Relaxed structures: P4/mmm MnAl(001) on Fm-3m Cu(100)

4 cells of MnAl(001) on 5 of Cu(100), with [010] along [01-3]; the film is strained by +1.1% and +1.1% in the plane and −1.2% along its normal. The learned potential PET-MAD placed the film on the substrate, for up to three pairs of terminations. DFT then relaxed up to 6 Å on each side of the interface, with the rest of the substrate held and the rest of the film rigid, and the same atoms of each slab alone.

The interface (16 Al, 35 Cu and 16 Mn atoms), relaxed in r2SCAN+rVV10:
67
Lattice="2.5239 5.0479 0 -5.0479 2.5239 0 0 0 38.4" pbc="T T F"
Cu -2.524 2.523 6.863
Cu 0 2.523 6.863
Cu -2.524 5.047 6.863
Cu 0 5.047 6.863
Cu -2.524 7.57 6.863
Cu -1.263 1.261 8.581
Cu -3.787 3.784 8.581
Cu -1.263 3.784 8.581
Cu 1.261 3.784 8.581
Cu -1.263 6.308 8.581
Cu 0.001 0.001 10.359
Cu -2.523 2.525 10.359
Cu 0.001 2.525 10.359
Cu -2.523 5.049 10.359
Cu 0.001 5.049 10.359
Cu -1.262 1.262 12.113
Cu -3.786 3.786 12.113
Cu -1.262 3.786 12.113
Cu 1.262 3.786 12.113
Cu -1.262 6.31 12.113
Cu 0.003 0.023 13.891
Cu -2.546 2.526 13.89
Cu 0.022 2.52 13.89
Cu -2.527 5.026 13.889
Cu 0.001 5.049 13.921
Cu -1.233 1.331 15.642
Cu -1.291 3.72 15.636
Cu 1.329 3.756 15.638
Cu -1.33 6.338 15.64
Cu -3.785 3.784 15.848
Cu 0 5.043 17.097
Cu -0.342 0.554 17.776
Cu -3.09 2.17 17.782
Cu 0.566 2.861 17.778
Cu -2.176 4.469 17.784
Mn -1.262 2.514 19.498
Mn -0.002 5.037 19.532
Mn -2.523 6.299 19.498
Mn -3.787 3.776 19.651
Al -0.64 0.616 21.39
Al -3.151 1.874 21.393
Al 0.625 3.153 21.391
Al -1.886 4.411 21.393
Mn -3.788 3.776 23.14
Mn 0 5.037 23.148
Mn -1.262 2.513 23.162
Mn -2.526 6.3 23.162
Al -0.632 0.62 24.904
Al -3.156 1.882 24.904
Al 0.63 3.144 24.904
Al -1.894 4.406 24.904
Mn -1.263 2.513 26.642
Mn -3.787 3.775 26.642
Mn -0.001 5.037 26.642
Mn -2.525 6.299 26.642
Al -0.632 0.62 28.38
Al -3.156 1.882 28.38
Al 0.63 3.144 28.38
Al -1.894 4.406 28.38
Mn -1.263 2.513 30.119
Mn -3.787 3.775 30.119
Mn -0.001 5.037 30.119
Mn -2.525 6.299 30.119
Al -0.632 0.62 31.857
Al -3.156 1.882 31.857
Al 0.63 3.144 31.857
Al -1.894 4.406 31.857

The strained slab of P4/mmm MnAl(001) alone (16 Al and 16 Mn atoms), relaxed in r2SCAN+rVV10:
32
Lattice="2.5239 5.0479 0 -5.0479 2.5239 0 0 0 25.6" pbc="T T F"
Mn -1.258 2.511 6.716
Mn -3.782 3.773 6.716
Mn 0.004 5.034 6.716
Mn -2.52 6.296 6.716
Al -0.627 0.618 8.454
Al -3.151 1.88 8.454
Al 0.635 3.142 8.454
Al -1.889 4.404 8.454
Mn -1.258 2.511 10.193
Mn -3.782 3.773 10.193
Mn 0.004 5.034 10.193
Mn -2.52 6.296 10.193
Al -0.627 0.618 11.931
Al -3.151 1.88 11.931
Al 0.635 3.142 11.931
Al -1.889 4.404 11.931
Mn -1.258 2.511 13.669
Mn -3.782 3.773 13.669
Mn 0.004 5.034 13.669
Mn -2.52 6.296 13.669
Al -0.627 0.618 15.408
Al -3.151 1.88 15.408
Al 0.635 3.142 15.408
Al -1.889 4.404 15.408
Mn -1.258 2.511 17.146
Mn -3.782 3.773 17.146
Mn 0.004 5.034 17.146
Mn -2.52 6.296 17.146
Al -0.627 0.618 18.884
Al -3.151 1.88 18.884
Al 0.635 3.142 18.884
Al -1.889 4.404 18.884

The interface (16 Al, 35 Cu and 16 Mn atoms), relaxed in r2SCAN+rVV10:
67
Lattice="2.5239 5.0479 0 -5.0479 2.5239 0 0 0 38.4" pbc="T T F"
Cu -2.524 2.523 6.774
Cu 0 2.523 6.774
Cu -2.524 5.047 6.774
Cu 0 5.047 6.774
Cu -2.524 7.57 6.774
Cu -1.263 1.261 8.492
Cu -3.787 3.784 8.492
Cu -1.263 3.784 8.492
Cu 1.261 3.784 8.492
Cu -1.263 6.308 8.492
Cu 0.001 0.001 10.27
Cu -2.523 2.525 10.27
Cu 0.001 2.525 10.27
Cu -2.523 5.049 10.27
Cu 0.001 5.049 10.27
Cu -1.262 1.262 12.024
Cu -3.786 3.786 12.024
Cu -1.262 3.786 12.024
Cu 1.262 3.786 12.024
Cu -1.262 6.31 12.024
Cu -2.51 2.528 13.813
Cu -0.011 2.522 13.813
Cu -2.529 5.059 13.814
Cu 0 5.051 13.796
Cu -2.522 7.559 13.811
Cu -3.791 3.781 15.548
Cu -1.27 1.229 15.6
Cu -1.245 3.822 15.591
Cu 1.228 3.804 15.597
Cu -1.231 6.302 15.595
Cu -0.035 2.471 17.335
Cu -2.476 2.587 17.324
Cu -2.586 5.08 17.312
Cu -2.466 7.521 17.354
Cu -0.012 5.079 17.631
Al -0.707 0.888 19.427
Al 0.797 3.318 19.425
Al -3.309 1.92 19.457
Al -1.823 4.358 19.458
Mn -1.264 2.613 21.225
Mn -3.788 3.886 21.197
Mn 0.001 5.138 21.18
Mn -2.526 6.408 21.225
Al -0.635 0.727 22.958
Al -3.158 1.986 22.956
Al 0.63 3.253 22.957
Al -1.891 4.511 22.955
Mn -1.263 2.62 24.7
Mn -3.787 3.882 24.7
Mn -0.001 5.144 24.7
Mn -2.525 6.406 24.7
Al -0.632 0.727 26.439
Al -3.156 1.989 26.439
Al 0.63 3.251 26.439
Al -1.894 4.513 26.439
Mn -1.263 2.62 28.177
Mn -3.787 3.882 28.177
Mn -0.001 5.144 28.177
Mn -2.525 6.406 28.177
Al -0.632 0.727 29.915
Al -3.156 1.989 29.915
Al 0.63 3.251 29.915
Al -1.894 4.513 29.915
Mn -1.263 2.62 31.654
Mn -3.787 3.882 31.654
Mn -0.001 5.144 31.654
Mn -2.525 6.406 31.654

The strained slab of P4/mmm MnAl(001) alone (16 Al and 16 Mn atoms), relaxed in r2SCAN+rVV10:
32
Lattice="2.5239 5.0479 0 -5.0479 2.5239 0 0 0 25.6" pbc="T T F"
Al -0.635 0.743 6.742
Al -3.159 2.005 6.742
Al 0.627 3.267 6.742
Al -1.897 4.529 6.742
Mn -1.266 2.636 8.432
Mn -3.79 3.898 8.432
Mn -0.004 5.16 8.432
Mn -2.528 6.422 8.432
Al -0.635 0.743 10.187
Al -3.159 2.005 10.187
Al 0.627 3.267 10.187
Al -1.897 4.529 10.187
Mn -1.266 2.636 11.931
Mn -3.79 3.898 11.931
Mn -0.004 5.16 11.931
Mn -2.528 6.422 11.931
Al -0.635 0.743 13.669
Al -3.159 2.005 13.669
Al 0.627 3.267 13.669
Al -1.897 4.529 13.669
Mn -1.266 2.636 15.408
Mn -3.79 3.898 15.408
Mn -0.004 5.16 15.408
Mn -2.528 6.422 15.408
Al -0.635 0.743 17.146
Al -3.159 2.005 17.146
Al 0.627 3.267 17.146
Al -1.897 4.529 17.146
Mn -1.266 2.636 18.884
Mn -3.79 3.898 18.884
Mn -0.004 5.16 18.884
Mn -2.528 6.422 18.884
